Relaxed crystal structures

ZnBe4Te5 (P42/mmc), relaxed in r2SCAN+rVV10:
{"group": "P4_2/mmc", "cell": {"a": 4.035, "c": 29.012}, "sites": [["Zn", "2e", 0, 0, 0.25], ["Be", "4g", 0, 0, 0.0507], ["Be", "4h", 0.5, 0.5, 0.1462], ["Te", "2c", 0, 0.5, 0], ["Te", "4i", 0, 0.5, 0.1938], ["Te", "4i", 0, 0.5, 0.4021]]}

ZnBe4Te5 (P21), relaxed in r2SCAN+rVV10:
{"group": "P2_1", "cell": {"a": 6.981, "b": 6.66, "c": 10.67, "beta": 109.11}, "sites": [["Zn", "2a", 0.2654, 0, 0.1999], ["Be", "2a", 0.4663, -0.0026, 0.6016], ["Be", "2a", 0.6648, -0.0018, 0.001], ["Be", "2a", 0.8674, -0.0035, 0.4033], ["Be", "2a", 0.0705, -0.0023, 0.7946], ["Te", "2a", 0.262, 0.3927, 0.1982], ["Te", "2a", 0.4539, 0.3652, 0.5882], ["Te", "2a", 0.6662, 0.3653, 0.0122], ["Te", "2a", 0.8644, 0.3672, 0.4023], ["Te", "2a", 0.0861, 0.3655, 0.7984]]}

ZnBe4Te5 (C2), relaxed in r2SCAN+rVV10:
{"group": "C2", "cell": {"a": 12.788, "b": 5.73, "c": 12.808, "beta": 89.93}, "sites": [["Zn", "4c", 0.6012, 0, 0.2003], ["Be", "2a", 0, 0.0006, 0], ["Be", "4c", 0.3002, -0.0001, 0.1007], ["Be", "4c", 0.8995, 0.0008, 0.3025], ["Be", "4c", 0.2009, 0.0017, 0.404], ["Be", "2b", 0, 0.5036, 0.5], ["Te", "4c", 0.6517, 0.2627, 0.0425], ["Te", "4c", 0.9436, 0.2374, 0.1483], ["Te", "4c", 0.2572, 0.2349, 0.255], ["Te", "4c", 0.5495, 0.2646, 0.3571], ["Te", "4c", 0.8499, 0.2545, 0.4503]]}
